Relaxed structures: Ni9ZnSi2

One point defect at a time was put into Ni9ZnSi2: Ni-on-Si antisite; Zn-on-Si antisite; Zn vacancy. The perfect cell has 48 atoms. Its lattice was held, and the atoms relaxed.

Ni9ZnSi2 (P4/mmm), spin-polarized, relaxed in r2SCAN:
{"group": "P4/mmm", "cell": {"a": 3.488, "c": 10.468}, "sites": [["Ni", "1a", 0, 0, 0], ["Ni", "2e", 0, 0.5, 0.5], ["Ni", "2g", 0, 0, 0.3371], ["Ni", "4i", 0, 0.5, 0.173], ["Si", "2h", 0.5, 0.5, 0.3323], ["Zn", "1c", 0.5, 0.5, 0]]}

Ni9ZnSi2 (P4/mmm), spin-polarized, relaxed in PBEsol:
{"group": "P4/mmm", "cell": {"a": 3.482, "c": 10.44}, "sites": [["Ni", "1a", 0, 0, 0], ["Ni", "2e", 0, 0.5, 0.5], ["Ni", "2g", 0, 0, 0.3369], ["Ni", "4i", 0, 0.5, 0.173], ["Si", "2h", 0.5, 0.5, 0.3325], ["Zn", "1c", 0.5, 0.5, 0]]}

A neutral Ni-on-Si antisite in Ni9ZnSi2 (P4/mmm), 48-atom cell, spin-polarized, relaxed in r2SCAN:
{"group": "I4mm", "cell": {"a": 6.976, "c": 20.936}, "sites": [["Ni", "2a", 0, 0, 0.4171], ["Ni", "8c", 0.249, 0.249, 0.9184], ["Ni", "8c", 0.2492, 0.2492, 0.0817], ["Ni", "8c", 0.2498, 0.2498, 0.7497], ["Ni", "8d", 0, 0.2493, 0.0001], ["Ni", "8d", 0, 0.2494, 0.6632], ["Ni", "8d", 0, 0.2497, 0.1638], ["Ni", "8d", 0, 0.2499, 0.8362], ["Ni", "8d", 0, 0.2517, 0.3361], ["Ni", "8d", 0, 0.2525, 0.5007], ["Si", "2a", 0, 0, 0.0839], ["Si", "2a", 0, 0, 0.5826], ["Si", "2a", 0, 0, 0.9159], ["Si", "4b", 0, 0.5, 0.0843], ["Si", "4b", 0, 0.5, 0.4163], ["Zn", "2a", 0, 0, 0.2509], ["Zn", "2a", 0, 0, 0.7498], ["Zn", "4b", 0, 0.5, 0.2495]]}

A neutral Ni-on-Si antisite in Ni9ZnSi2 (P4/mmm), 48-atom cell, spin-polarized, relaxed in PBEsol:
{"group": "I4mm", "cell": {"a": 6.964, "c": 20.881}, "sites": [["Ni", "2a", 0, 0, 0.417], ["Ni", "8c", 0.2491, 0.2491, 0.9183], ["Ni", "8c", 0.2493, 0.2493, 0.0818], ["Ni", "8c", 0.2499, 0.2499, 0.7497], ["Ni", "8d", 0, 0.2493, 0.6632], ["Ni", "8d", 0, 0.2494, 0], ["Ni", "8d", 0, 0.2495, 0.1638], ["Ni", "8d", 0, 0.25, 0.8361], ["Ni", "8d", 0, 0.251, 0.3364], ["Ni", "8d", 0, 0.2522, 0.5006], ["Si", "2a", 0, 0, 0.0835], ["Si", "2a", 0, 0, 0.5823], ["Si", "2a", 0, 0, 0.9159], ["Si", "4b", 0, 0.5, 0.0842], ["Si", "4b", 0, 0.5, 0.4164], ["Zn", "2a", 0, 0, 0.2509], ["Zn", "2a", 0, 0, 0.7499], ["Zn", "4b", 0, 0.5, 0.2497]]}

A neutral Zn-on-Si antisite in Ni9ZnSi2 (P4/mmm), 48-atom cell, spin-polarized, relaxed in r2SCAN:
{"group": "I4mm", "cell": {"a": 6.976, "c": 20.936}, "sites": [["Ni", "8c", 0.2463, 0.2463, 0.9185], ["Ni", "8c", 0.2492, 0.2492, 0.0819], ["Ni", "8c", 0.2497, 0.2497, 0.7496], ["Ni", "8d", 0, 0.2485, 0.0006], ["Ni", "8d", 0, 0.2491, 0.8358], ["Ni", "8d", 0, 0.2495, 0.6631], ["Ni", "8d", 0, 0.2497, 0.1638], ["Ni", "8d", 0, 0.2539, 0.3355], ["Ni", "8d", 0, 0.255, 0.5012], ["Si", "2a", 0, 0, 0.0842], ["Si", "2a", 0, 0, 0.5822], ["Si", "2a", 0, 0, 0.9161], ["Si", "4b", 0, 0.5, 0.0843], ["Si", "4b", 0, 0.5, 0.4161], ["Zn", "2a", 0, 0, 0.2511], ["Zn", "2a", 0, 0, 0.4177], ["Zn", "2a", 0, 0, 0.7494], ["Zn", "4b", 0, 0.5, 0.2493]]}

A neutral Zn-on-Si antisite in Ni9ZnSi2 (P4/mmm), 48-atom cell, spin-polarized, relaxed in PBEsol:
{"group": "I4mm", "cell": {"a": 6.964, "c": 20.881}, "sites": [["Ni", "8c", 0.2465, 0.2465, 0.9184], ["Ni", "8c", 0.2492, 0.2492, 0.082], ["Ni", "8c", 0.2498, 0.2498, 0.7496], ["Ni", "8d", 0, 0.2485, 0.0005], ["Ni", "8d", 0, 0.2491, 0.8357], ["Ni", "8d", 0, 0.2494, 0.6632], ["Ni", "8d", 0, 0.2496, 0.1639], ["Ni", "8d", 0, 0.2539, 0.3355], ["Ni", "8d", 0, 0.255, 0.5012], ["Si", "2a", 0, 0, 0.084], ["Si", "2a", 0, 0, 0.582], ["Si", "2a", 0, 0, 0.9161], ["Si", "4b", 0, 0.5, 0.0843], ["Si", "4b", 0, 0.5, 0.4162], ["Zn", "2a", 0, 0, 0.2511], ["Zn", "2a", 0, 0, 0.4177], ["Zn", "2a", 0, 0, 0.7495], ["Zn", "4b", 0, 0.5, 0.2494]]}

A neutral Zn vacancy in Ni9ZnSi2 (P4/mmm), 48-atom cell, spin-polarized, relaxed in r2SCAN:
{"group": "I4/mmm", "cell": {"a": 6.976, "c": 20.936}, "sites": [["Ni", "8h", 0.2441, 0.2441, 0.5], ["Ni", "16m", 0.2498, 0.2498, 0.3319], ["Ni", "16n", 0, 0.2465, 0.415], ["Ni", "16n", 0, 0.2501, 0.2501], ["Ni", "16n", 0, 0.2513, 0.0858], ["Si", "4e", 0, 0, 0.1654], ["Si", "4e", 0, 0, 0.3348], ["Si", "8g", 0, 0.5, 0.1653], ["Zn", "2a", 0, 0, 0], ["Zn", "4c", 0, 0.5, 0]]}

A neutral Zn vacancy in Ni9ZnSi2 (P4/mmm), 48-atom cell, spin-polarized, relaxed in PBEsol:
{"group": "I4/mmm", "cell": {"a": 6.964, "c": 20.881}, "sites": [["Ni", "8h", 0.2437, 0.2437, 0.5], ["Ni", "16m", 0.2498, 0.2498, 0.3321], ["Ni", "16n", 0, 0.2466, 0.415], ["Ni", "16n", 0, 0.2501, 0.2501], ["Ni", "16n", 0, 0.2513, 0.0856], ["Si", "4e", 0, 0, 0.1655], ["Si", "4e", 0, 0, 0.3345], ["Si", "8g", 0, 0.5, 0.1655], ["Zn", "2a", 0, 0, 0], ["Zn", "4c", 0, 0.5, 0]]}
